Relaxed structures: amorphous SiO2/HfO2 with an oxide layer of 75% Lu and 25% Ta

Each slab has the added oxide between SiO2 below and HfO2 above. Learned potentials melted, quenched and relaxed it. DFT then relaxed only its middle, for up to 12 steps.

A slab (Hf24Lu6O110Si24Ta2), relaxed in r2SCAN:
166
Lattice="10.5 0 0 0 10.5 0 0 0 29" pbc="T T F"
O 8.543 4.627 5.127
O 10.306 6.548 5.149
O 1.223 1.496 5.158
O 0.797 4.043 5.151
O 3.434 2.932 5.442
O 5.775 4.204 5.388
O 0.224 9.252 5.486
Si 10.056 5 5.631
Si 1.808 2.898 5.767
Si 1.114 0.074 5.939
Si 7.151 4.893 5.951
O 6.842 6.506 5.983
O 2.092 7.518 5.979
Si 0.482 7.724 6.031
O 2.669 10.062 5.992
Si 4.738 3.371 6.345
O 4.549 8.046 6.289
Si 3.081 8.616 6.627
Si 5.918 7.465 6.92
O 5.706 2.26 7.115
O 0.391 0.531 7.307
O 10.038 4.964 7.262
O 1.788 3.089 7.404
O 7.397 4.171 7.397
O 6.677 8.809 7.402
O 8.363 1.619 7.492
O 4.088 4.281 7.541
O 0.072 7.45 7.606
Si 7.131 2.637 7.882
Si 9.507 0.617 8.115
O 5.611 6.534 8.212
O 2.691 8.867 8.192
O 8.942 9.605 8.219
Si 2.647 4.184 8.277
O 1.87 5.605 8.266
Si 0.286 5.98 8.287
Si 7.537 9.067 8.747
O 7.063 2.509 9.498
O 9.37 1.122 9.696
Si 5.862 7.116 9.706
O 7.37 7.772 9.696
Si 3.183 8.664 9.739
O 7.01 10.346 9.651
O 2.821 3.703 9.78
O 10.144 5.957 9.77
O 4.769 8.316 9.89
Si 7.782 1.185 10.12
O 2.788 10.064 10.415
O 2.474 7.411 10.53
O 5.835 5.968 10.806
Si 10.1 5.944 11.396
O 1.378 1.654 11.45
Si 1.805 0.127 11.577
O 0.519 9.639 11.621
O 7.578 1.397 11.73
Lu 2.309 3.468 11.709
O 1.178 5.543 11.857
Si 2.487 6.6 11.934
O 9.176 4.785 11.975
O 9.786 7.408 12.033
O 3.642 5.411 12.053
Si 5.309 5.402 12.233
O 5.816 3.86 12.428
Si 9.984 8.926 12.602
O 8.607 9.767 12.651
Lu 7.896 3.415 12.844
Si 7.322 0.207 12.907
O 6.026 9.822 12.919
O 2.644 10.429 12.96
O 2.464 7.522 13.21
O 3.379 2.547 13.394
O 5.718 6.291 13.477
Si 3.001 1.072 14.041
O 7.308 1.281 14.171
O 10.425 8.945 14.176
Lu 5.279 2.822 14.511
O 7.268 4.014 14.685
Lu 5.27 9.081 14.734
O 4.353 0.626 14.789
O 7.352 7.97 14.826
O 1.726 1.282 14.997
Lu 1.513 7.476 15.08
O 10.005 6.715 15.302
Lu 6.69 5.916 15.36
O 2.462 5.685 15.646
Ta 9.011 8.229 15.572
O 9.465 2.027 15.835
O 4.921 4.61 15.912
O 4.718 7.204 15.887
Si 3.897 5.861 16.281
Hf 0.451 0.956 16.392
Hf 7.68 1.365 16.371
O 5.873 2.23 16.425
O 9.236 10.049 16.42
O 1.911 9.043 16.523
O 6.193 9.871 16.531
O 8.64 7.716 17.346
O 6.902 5.542 17.689
O 1.088 2.311 17.764
Hf 5.918 3.717 17.812
O 7.749 2.834 17.876
O 3.699 5.667 17.923
O 4.029 0.321 18.131
O 0.709 5.363 18.11
O 3.934 3.104 18.154
O 7.544 0.405 18.28
O 0.459 10.36 18.307
Hf 2.126 4.019 18.408
Hf 2.458 9.433 18.391
Ta 5.742 9.755 18.387
Hf 9.033 9.414 18.543
O 4.385 8.374 18.66
O 7.009 8.494 19.133
Hf 7.611 6.521 19.357
O 2.042 7.802 19.44
Hf 0.562 1.498 19.707
Hf 4.026 1.714 19.685
Hf 7.796 1.889 19.741
O 5.888 2.799 19.692
Hf 0.432 6.456 19.688
Hf 3.899 6.67 19.68
O 9.56 7.907 19.666
O 9.542 2.723 19.862
O 2.196 2.754 20.01
O 2.341 0.19 20.112
O 5.667 0.236 20.094
O 9.146 5.454 20.134
O 5.753 5.846 20.064
O 9.221 0.207 20.173
O 2.342 5.356 20.152
O 0.513 1.383 21.801
O 4.019 1.38 21.796
O 7.524 1.38 21.796
O 0.522 6.635 21.81
O 4.029 6.635 21.802
O 7.523 6.633 21.805
O 0.52 4.109 21.999
O 4.023 4.106 21.987
O 7.522 4.105 21.996
O 0.518 9.355 22.002
O 4.019 9.355 21.995
O 7.522 9.352 21.997
Hf 2.273 5.225 22.286
Hf 5.773 5.224 22.284
Hf 9.27 5.225 22.291
Hf 2.269 10.472 22.285
Hf 5.771 10.469 22.279
Hf 9.269 10.472 22.285
Hf 0.519 2.637 23.386
Hf 4.021 2.637 23.378
Hf 7.52 2.632 23.382
Hf 0.52 7.888 23.395
Hf 4.022 7.886 23.388
Hf 7.52 7.885 23.392
O 5.771 1.341 23.748
O 2.268 1.345 23.752
O 9.266 1.342 23.759
O 2.274 3.785 23.808
O 5.768 3.783 23.808
O 9.268 3.784 23.816
O 2.279 6.593 23.76
O 5.772 6.591 23.761
O 9.27 6.593 23.767
O 2.27 9.037 23.816
O 5.77 9.034 23.812
O 9.268 9.036 23.82

A slab (Hf24Lu6O110Si24Ta2), relaxed in r2SCAN:
166
Lattice="10.5 0 0 0 10.5 0 0 0 29" pbc="T T F"
O 4.267 8.167 5.131
O 5.078 5.465 5.185
O 4.216 2.88 5.26
O 3.462 0.288 5.374
O 9.48 2.924 5.571
O 6.843 3.628 5.624
O 1.594 2.156 5.653
Si 5.203 6.975 5.81
O 1.657 8.867 5.77
Si 3.172 1.799 5.93
Si 5.261 3.991 5.885
O 6.788 7.422 5.913
Si 3.259 9.254 5.881
O 10.28 0.239 6.006
O 8.656 5.58 6.094
O 9.494 8.159 6.142
Si 0.085 1.847 6.202
Si 8.335 3.964 6.198
Si 0.212 9.227 6.494
Si 8.275 7.118 6.574
O 4.516 6.729 7.25
O 3.427 1.845 7.541
O 4.916 3.97 7.497
O 3.715 9.208 7.452
O 0.013 2.103 7.804
O 8.313 3.641 7.779
O 0.502 9.185 8.112
O 8.092 7.309 8.195
Si 3.869 7.798 8.25
Si 4.4 2.756 8.47
Si 9.313 2.744 8.672
O 2.362 7.375 8.677
O 5.733 1.923 8.865
Si 0.954 8.045 9.197
O 10.386 6.797 9.267
O 8.345 1.697 9.412
O 5.04 7.896 9.351
Si 8.802 6.933 9.575
O 7.036 10.131 9.692
Si 6.848 1.242 9.772
O 3.584 3.182 9.764
O 10.074 3.6 9.835
O 7.971 5.905 10.488
O 8.742 8.318 10.454
O 0.785 8.812 10.682
Si 4.97 7.817 10.964
Si 7.535 9.314 10.98
O 2.989 0.892 11.142
Si 3.101 2.475 11.158
O 6.425 1.43 11.321
Si 0.193 3.741 11.336
O 3.579 8.439 11.301
O 6.574 3.978 11.382
O 5.378 6.284 11.355
O 1.695 3.161 11.505
Si 6.791 5.541 11.562
O 6.262 8.621 11.634
O 0.363 5.35 11.654
Si 10.086 8.943 11.883
Si 5.906 2.738 12.126
O 8.62 9.896 12.084
O 4.311 2.874 12.199
Lu 2.496 9.826 12.381
O 9.773 3.051 12.459
O 9.946 7.518 12.677
Si 0.568 6.334 12.922
O 0.366 9.939 12.935
O 2.005 7.093 13.001
O 7.266 5.806 13.104
O 6.519 2.586 13.587
O 3.895 8.595 13.884
Lu 9.149 0.031 14.333
O 0.466 5.493 14.292
O 2.942 0.528 14.365
Si 2.787 7.54 14.384
Lu 9.904 3.676 14.456
Si 7.068 5.731 14.709
O 7.143 9.866 14.763
Lu 5.018 10.085 14.873
O 1.611 3.1 15.052
O 8.427 1.969 15.227
O 5.924 4.614 15.225
O 3.321 6.31 15.276
O 1.7 8.38 15.256
O 8.398 5.104 15.39
O 6.605 7.077 15.449
Ta 6.604 2.746 15.489
Ta 1.974 1.405 15.682
O 5.345 1.53 15.789
O 0.136 0.916 15.918
O 9.39 8.996 15.865
Lu 1.755 5.04 16.287
Hf 7.472 8.811 16.491
O 10.001 3.717 16.613
O 5.127 8.982 16.65
Lu 4.961 6.067 16.796
O 0.089 6.472 16.866
Hf 0.597 8.428 16.881
O 3.104 1.733 17.101
O 3.675 4.523 17.267
Hf 9.205 2.009 17.365
O 7.264 2.756 17.362
Hf 8.991 5.38 17.516
O 2.069 9.978 17.617
O 7.66 10.45 17.693
O 8.097 7.375 17.841
O 2.38 7.286 17.86
O 6.789 5.256 17.957
O 1.42 3.737 18.148
Hf 3.813 8.909 18.251
Hf 3.326 3.025 18.559
O 5.046 7.273 18.716
O 10.335 1.224 18.823
O 9.09 3.621 18.838
O 0.205 8.728 18.944
O 4.873 10.312 19.129
O 5.11 3 19.309
O 10.239 5.768 19.338
Hf 6.933 3.596 19.368
Hf 1.22 0.016 19.481
Hf 6.746 0.069 19.509
Hf 6.853 6.996 19.452
Hf 1.348 7.038 19.591
Hf 0.443 3.929 19.771
O 2.308 1.803 19.984
O 7.632 1.778 20.056
O 2.215 5.245 20.116
O 2.578 8.821 20.063
O 7.515 8.816 20.075
O 7.647 5.337 20.198
O 1.205 0.069 21.714
O 6.455 0.066 21.715
O 1.205 3.567 21.716
O 6.452 3.568 21.716
O 1.205 7.068 21.713
O 6.455 7.064 21.713
O 3.732 0.068 21.915
O 8.985 0.065 21.914
O 3.732 3.571 21.914
O 8.982 3.562 21.915
O 3.733 7.068 21.912
O 8.983 7.065 21.912
Hf 2.622 1.819 22.199
Hf 7.872 1.813 22.2
Hf 2.621 5.32 22.199
Hf 7.872 5.314 22.198
Hf 2.622 8.817 22.199
Hf 7.873 8.816 22.199
Hf 5.207 0.066 23.301
Hf 10.461 0.063 23.302
Hf 5.207 3.568 23.302
Hf 10.458 3.562 23.301
Hf 5.21 7.066 23.3
Hf 10.457 7.064 23.3
O 1.256 1.815 23.672
O 4.062 1.82 23.727
O 6.503 1.815 23.671
O 9.315 1.813 23.726
O 1.256 5.318 23.672
O 4.065 5.32 23.726
O 6.506 5.319 23.673
O 9.316 5.314 23.724
O 1.256 8.816 23.672
O 4.064 8.816 23.726
O 6.505 8.819 23.67
O 9.315 8.814 23.726

A slab (Hf24Lu6O110Si24Ta2), relaxed in r2SCAN:
166
Lattice="10.5 0 0 0 10.5 0 0 0 29" pbc="T T F"
O 6.141 0.869 5.164
O 5.346 5.989 5.342
O 4.824 8.987 5.285
O 6.362 3.542 5.391
O 8.602 1.873 5.451
O 3.577 0.885 5.784
Si 7.016 2.098 5.791
Si 4.957 0.007 5.892
O 0.947 1.643 5.925
O 10.083 3.88 5.914
O 1.465 5.712 6.018
O 9.335 6.486 5.975
Si 5.143 7.518 5.952
Si 9.977 2.309 6.26
Si 5.979 4.816 6.321
O 6.708 7.78 6.432
Si 10.425 5.354 6.47
Si 2.174 0.802 6.605
O 1.809 9.721 6.577
O 3.753 7.246 6.815
Si 7.979 6.825 6.85
O 7.331 5.355 7.04
Si 2.366 6.455 7.169
O 6.782 2.084 7.404
O 5.356 10.391 7.49
O 5.014 4.557 7.601
O 1.222 7.476 7.714
O 9.706 1.882 7.806
Si 1.21 9.049 7.924
O 10.347 5.186 8.086
O 2.41 1.189 8.201
O 8.545 7.534 8.17
O 10.334 9.829 8.2
Si 6.513 0.741 8.261
O 2.702 5.34 8.296
O 7.905 10.429 8.279
Si 9.359 0.531 8.64
Si 4.13 4.897 8.917
O 2.135 9.214 9.247
Si 3.76 1.656 9.318
O 5.427 1.279 9.395
O 3.772 3.287 9.422
Si 10.389 5.307 9.697
Si 8.177 7.272 9.709
O 6.613 7.019 9.831
O 8.936 5.917 10.131
O 9.359 0.99 10.165
O 0.175 3.805 10.248
O 4.538 5.743 10.185
O 3.267 0.701 10.572
O 0.845 6.278 10.691
O 8.52 8.572 10.65
Si 2.346 9.861 10.699
Si 5.697 6.497 11.064
O 0.952 10.407 11.323
Si 10.165 0.796 11.529
O 2.729 8.636 11.691
O 5.15 7.88 11.763
Si 0.401 3.671 11.862
O 6.385 5.603 12.184
Si 8.883 8.804 12.204
O 10.335 2.198 12.279
Si 0.327 6.358 12.269
O 1.911 3.866 12.354
O 10.035 4.929 12.477
O 10.077 7.778 12.523
O 9.17 10.413 12.499
Si 3.783 7.862 12.667
O 3.824 6.257 13.12
O 7.758 8.581 13.325
O 1.315 6.372 13.566
O 5.799 1.135 13.884
Hf 2.639 4.715 14.019
O 3.776 8.634 14.064
Lu 5.75 5.857 14.17
Lu 8.115 1.283 14.374
O 8.11 6.148 14.354
O 9.32 3.164 14.548
O 4.505 3.841 14.499
Si 7.984 7.736 14.737
O 1.782 3.29 15.097
O 6.433 7.797 15.24
Lu 5.211 9.621 15.169
O 9.971 0.814 15.347
Ta 5.22 2.211 15.251
O 7.021 2.852 15.379
O 9.355 8.262 15.46
Hf 8.394 4.558 15.588
Lu 0.895 7.236 15.575
O 3.851 0.89 15.669
O 2.737 5.922 15.784
O 6.992 0.16 15.909
Hf 0.219 2.571 15.921
O 10.211 5.471 16.059
O 6.477 5.127 16.155
O 1.381 9.177 16.974
Lu 9.813 9.973 16.998
O 9.242 3.519 17.279
O 5.474 1.818 17.389
Lu 2.856 0.189 17.477
O 1.065 1.499 17.516
O 4.935 9.636 17.466
O 7.909 9.012 17.562
O 1.179 6.774 17.743
O 4.747 6.905 17.692
Hf 3.009 5.706 17.751
Ta 6.728 0.064 17.911
O 8.402 1.051 17.876
O 8.283 6.205 17.95
O 1.592 4.232 18.11
Hf 6.274 5.528 18.058
O 4.438 4.356 18.246
Hf 10.194 5.328 18.159
Hf 5.037 2.683 19.148
O 6.815 3.866 19.093
O 10.021 9.127 19.059
Hf 1.179 2.602 19.248
Hf 8.482 2.603 19.17
Hf 8.289 7.921 19.201
Hf 1.271 8.198 19.198
Hf 4.741 8.266 19.197
O 2.972 9.336 19.243
O 3.129 1.77 19.429
O 6.511 9.306 19.478
O 6.582 1.359 19.64
O 10.025 3.924 19.602
O 3.018 6.741 19.628
O 10.093 6.71 19.724
O 6.464 6.785 19.696
O 10.113 1.423 19.77
O 1.321 2.635 21.335
O 4.814 2.638 21.333
O 8.322 2.635 21.332
O 1.319 7.884 21.33
O 4.814 7.887 21.33
O 8.322 7.885 21.328
O 1.324 0.108 21.525
O 4.822 0.112 21.524
O 8.324 0.11 21.526
O 1.325 5.357 21.526
O 4.822 5.361 21.525
O 8.324 5.359 21.52
Hf 3.072 1.229 21.818
Hf 6.574 1.227 21.816
Hf 10.074 1.226 21.818
Hf 3.072 6.478 21.816
Hf 6.574 6.476 21.811
Hf 10.075 6.476 21.813
Hf 1.324 3.891 22.919
Hf 4.822 3.894 22.916
Hf 8.325 3.893 22.913
Hf 1.323 9.14 22.915
Hf 4.822 9.143 22.914
Hf 8.323 9.139 22.913
O 3.072 2.602 23.29
O 6.572 2.602 23.284
O 10.073 2.599 23.288
O 3.075 5.044 23.346
O 6.576 5.042 23.34
O 10.072 5.042 23.342
O 10.072 7.848 23.282
O 3.07 7.851 23.286
O 6.573 7.85 23.279
O 3.074 10.293 23.344
O 6.573 10.291 23.343
O 10.074 10.289 23.345

A slab (Hf24Lu6O110Si24Ta2), relaxed in r2SCAN:
166
Lattice="10.5 0 0 0 10.5 0 0 0 29" pbc="T T F"
O 1.266 4.502 5.128
O 0.423 7.21 5.237
O 9.204 5.132 5.305
O 2.024 1.841 5.453
O 6.231 4.824 5.493
O 1.295 9.807 5.521
O 7.524 7.031 5.562
O 6.347 9.361 5.643
Si 0.225 5.643 5.692
O 9.134 9.117 5.676
O 3.734 3.728 5.837
Si 7.704 5.474 5.899
Si 2.143 3.384 5.957
Si 0.193 8.676 5.961
O 3.873 10.435 6.045
Si 7.675 8.526 6.123
Si 2.305 0.413 6.187
Si 4.957 4.532 6.521
Si 5.14 9.681 6.718
O 4.251 5.845 7.16
O 0.579 5.734 7.286
O 7.866 5.01 7.448
O 1.551 3.405 7.499
O 4.654 8.32 7.457
O 0.396 8.59 7.553
O 5.615 3.677 7.738
O 7.579 8.41 7.749
O 2.048 0.667 7.77
O 5.914 10.472 7.92
O 7.849 2.363 8.187
Si 4.088 7.032 8.247
Si 7.139 3.821 8.267
Si 1.022 4.642 8.411
O 2.556 7.418 8.597
Si 7.001 9.549 8.743
Si 1.189 8.236 8.901
Si 2.265 0.489 9.329
O 10.176 4.328 9.27
O 8.149 0.013 9.357
Si 7.942 1.596 9.608
O 2.067 4.958 9.634
O 4.818 6.448 9.555
O 1.568 9.6 9.678
O 7.54 4.329 9.768
O 3.802 0.431 9.901
O 1.528 1.745 10.026
O 6.255 8.804 9.979
O 0.338 7.509 10.088
O 6.505 1.876 10.312
Si 9.039 3.974 10.387
O 9.082 2.321 10.465
Si 4.804 5.809 11.038
O 5.29 4.276 11.066
Si 2.005 4.96 11.277
Si 4.052 0.487 11.517
Si 5.928 2.83 11.499
Si 5.945 8.553 11.528
Si 1.597 1.908 11.628
O 3.35 5.745 11.743
Si 0.574 7.502 11.735
O 9.127 4.63 11.804
O 1.979 3.466 11.897
O 5.499 7.02 11.916
O 4.792 1.811 12.041
O 0.864 5.859 11.999
O 4.7 9.542 12.016
O 2.606 0.744 12.184
O 0.249 1.498 12.347
O 1.856 8.254 12.309
O 7.22 8.808 12.428
O 9.712 7.698 12.612
O 6.951 3.086 12.677
Lu 9.465 5.645 13.565
Lu 3.272 8.063 13.847
O 10.039 9.971 13.842
Si 0.097 0.988 13.866
Ta 8.429 9.043 13.892
O 7.381 0.303 14.008
O 9.56 2.048 14.445
Hf 7.488 2.385 14.424
O 8.215 7.196 14.651
O 1.402 1.006 14.786
O 8.354 4.258 14.881
O 0.608 5.136 15.031
O 3.922 9.681 15.043
O 5.678 2.023 15.263
O 1.653 8.181 15.323
O 3.671 6.613 15.477
Lu 5.889 10.367 15.633
O 7.949 9.321 15.786
Lu 9.947 3.55 15.982
Hf 2.032 10.102 16.072
Hf 1.755 6.334 16.174
O 8.215 2.056 16.5
Lu 4.349 2.957 16.657
Hf 7.946 7.513 16.693
O 2.956 1.4 16.903
O 9.961 6.836 16.944
O 2.804 4.531 17.014
O 0.305 9.98 17.146
O 6.022 8.559 17.203
O 6.656 6.011 17.497
Lu 4.685 6.927 17.487
O 6.11 0.592 17.698
O 6.26 3.259 17.765
O 9.847 4.43 17.948
O 2.912 9.658 17.922
O 2.526 6.806 18.135
Ta 7.577 1.789 18.189
O 9.621 1.539 18.549
O 8.549 8.277 18.545
O 3.959 2.898 18.836
Hf 2.845 1.222 18.881
Hf 9.889 6.555 18.891
Hf 9.945 9.908 18.867
Hf 2.747 4.53 19.036
Hf 6.553 4.684 19.102
Hf 6.012 9.553 19.088
O 1.497 2.817 19.25
O 0.568 8.139 19.39
O 4.603 8.1 19.391
Hf 2.573 8.498 19.422
O 7.837 0.17 19.548
Hf 10.057 3.272 19.481
O 4.633 5.402 19.489
O 7.923 3.106 19.591
O 1.229 0.15 19.741
O 4.515 0.302 19.749
O 0.932 5.391 19.744
O 8.18 5.754 19.735
O 2.809 4.274 21.326
O 6.313 4.266 21.329
O 9.809 4.269 21.326
O 2.804 9.52 21.326
O 6.31 9.517 21.331
O 9.801 9.52 21.329
O 2.809 1.544 21.527
O 6.31 1.541 21.534
O 9.807 1.545 21.53
O 2.807 6.797 21.512
O 6.306 6.791 21.519
O 9.805 6.794 21.516
Hf 1.056 0.43 21.815
Hf 4.557 0.43 21.822
Hf 8.058 0.427 21.823
Hf 1.056 5.679 21.804
Hf 4.555 5.677 21.81
Hf 8.056 5.675 21.81
Hf 2.81 3.016 22.912
Hf 6.311 3.012 22.916
Hf 9.811 3.015 22.914
Hf 2.806 8.261 22.905
Hf 6.307 8.258 22.91
Hf 9.806 8.259 22.908
O 1.06 1.864 23.343
O 4.559 1.864 23.348
O 1.058 4.305 23.277
O 4.557 4.304 23.282
O 8.061 4.303 23.284
O 1.057 7.109 23.332
O 4.554 7.108 23.336
O 8.056 7.106 23.336
O 1.052 9.55 23.28
O 4.552 9.548 23.284
O 8.055 9.547 23.289
O 8.061 1.862 23.351

A slab (Hf24Lu6O110Si24Ta2), relaxed in r2SCAN:
166
Lattice="10.5 0 0 0 10.5 0 0 0 29" pbc="T T F"
O 4.432 2.27 5.09
O 1.666 3.479 5.207
O 6.175 0.134 5.376
O 9.395 3.806 5.435
O 7.003 2.709 5.508
Si 5.783 1.675 5.817
Si 3.135 2.977 5.823
O 8.606 9.774 5.759
O 6.801 7.912 6.032
O 7.207 5.324 6.05
O 0.163 8.031 6.082
Si 0.353 3.848 6.159
Si 7.929 3.869 6.161
Si 7.053 9.508 6.202
O 0.58 0.2 6.316
O 3.737 4.37 6.388
O 2.503 6.864 6.535
Si 10.016 9.482 6.499
O 2.725 1.775 6.829
O 0.433 5.36 6.775
Si 6.63 6.561 6.937
Si 0.928 6.899 6.988
Si 3.577 5.791 7.134
O 5.041 6.431 7.226
Si 1.262 1.297 7.319
O 0.365 2.667 7.305
O 5.627 1.62 7.452
O 8.175 3.65 7.748
O 6.676 9.743 7.775
O 9.646 9.429 8.067
O 7.392 6.573 8.382
Si 6.426 0.661 8.51
O 0.65 7.372 8.544
O 2.892 5.455 8.566
O 1.536 0.612 8.747
O 7.923 1.244 8.772
Si 8.394 2.739 9.056
Si 10.214 8.523 9.239
O 9.881 2.879 9.793
Si 8.149 6.566 9.798
O 5.623 0.63 9.861
O 9.417 5.532 9.939
O 8.867 7.989 9.956
Si 2.855 5.362 10.162
Si 1.979 0.354 10.319
O 7.703 3.587 10.312
O 0.433 9.304 10.408
O 3.208 1.482 10.546
O 2.91 9.497 10.498
Si 9.221 4.101 10.715
O 4.278 4.874 10.731
O 2.507 6.879 10.745
O 1.605 4.558 10.785
Si 4.74 1.221 11.092
O 7.336 6.33 11.183
Si 2.813 8.288 11.525
O 1.039 0.792 11.629
O 5.364 2.651 11.608
Si 4.57 3.99 12.075
Lu 0.686 6.138 12.083
O 4.866 0.095 12.204
Lu 1.158 2.855 12.245
O 9.881 4.237 12.158
Si 7.815 7.115 12.549
O 4.069 8.085 12.541
O 7.135 8.573 12.459
Lu 10.267 9.581 12.475
O 3.16 3.361 12.634
O 1.596 8.272 12.639
O 9.459 7.383 12.664
O 8.809 0.541 13.261
O 4.939 4.933 13.338
Hf 5.618 9.3 13.508
O 2.069 5.791 13.593
O 7.556 6.285 13.912
O 1.088 3.417 14.346
Hf 3.116 7.386 14.303
Hf 3.035 3.995 14.572
O 5.311 0.371 14.727
O 2.798 1.723 14.824
O 5.072 7.705 14.774
O 10.009 9.238 14.766
Ta 8.717 0.079 15.025
O 7.347 9.114 15.066
O 4.85 3.073 15.15
Lu 5.869 5.726 15.249
O 2.661 9.075 15.178
Si 4.35 1.528 15.272
Lu 9.033 7.262 15.374
O 3.559 5.777 15.674
O 9.636 1.397 15.891
Lu 0.978 2.273 16.166
O 10.292 5.855 16.25
O 7.227 6.874 16.448
O 7.226 0.364 16.815
O 4.111 0.993 16.845
O 2.837 3.632 17.005
Hf 6.854 8.724 17.027
Hf 3.052 9.615 16.989
O 1.624 0.548 17.447
O 6.043 2.826 17.525
O 2.453 7.696 17.481
O 8.889 8.496 17.49
O 0.023 3.496 17.727
Si 10.419 5.148 17.68
Hf 3.23 5.573 17.712
O 5.301 5.807 17.727
O 4.938 9.018 17.683
Si 6.844 1.478 17.931
Hf 4.17 2.521 18.247
O 1.293 5.709 18.439
O 9.097 5.224 18.62
O 8.178 1.81 18.75
O 5.672 0.933 19.021
O 7.028 9.202 19.249
O 4.053 4.296 19.253
O 2.972 9.542 19.313
Hf 1.459 0.638 19.424
Hf 9.059 3.394 19.43
Hf 1.705 7.71 19.352
Hf 9.016 8.584 19.433
O 0.283 9.495 19.399
Ta 5.796 5.273 19.51
Hf 5.114 9.605 19.632
O 3.211 1.662 19.816
O 7.028 3.96 19.812
O 3.451 6.89 19.886
O 0.025 1.952 19.964
O 6.788 6.794 19.966
O 10.303 7.146 19.966
O 1.674 0.249 21.54
O 8.682 0.249 21.54
O 5.176 0.253 21.54
O 1.673 5.499 21.541
O 5.172 5.502 21.539
O 8.682 5.501 21.54
O 1.674 2.778 21.736
O 5.171 2.78 21.733
O 8.671 2.778 21.738
O 1.671 8.027 21.739
O 5.17 8.029 21.736
O 8.668 8.027 21.738
Hf 3.422 1.666 22.023
Hf 6.92 1.668 22.024
Hf 10.423 1.664 22.023
Hf 3.42 6.917 22.025
Hf 6.919 6.916 22.026
Hf 10.42 6.915 22.026
Hf 1.674 4.251 23.125
Hf 5.171 4.252 23.123
Hf 8.675 4.251 23.124
Hf 1.671 9.502 23.125
Hf 5.171 9.502 23.125
Hf 8.672 9.501 23.125
O 3.421 0.297 23.496
O 6.923 0.296 23.494
O 10.423 0.295 23.498
O 3.423 3.105 23.549
O 6.92 3.106 23.549
O 10.423 3.105 23.547
O 3.421 5.547 23.498
O 6.922 5.545 23.495
O 10.424 5.546 23.5
O 10.419 8.355 23.55
O 3.422 8.357 23.55
O 6.917 8.355 23.552
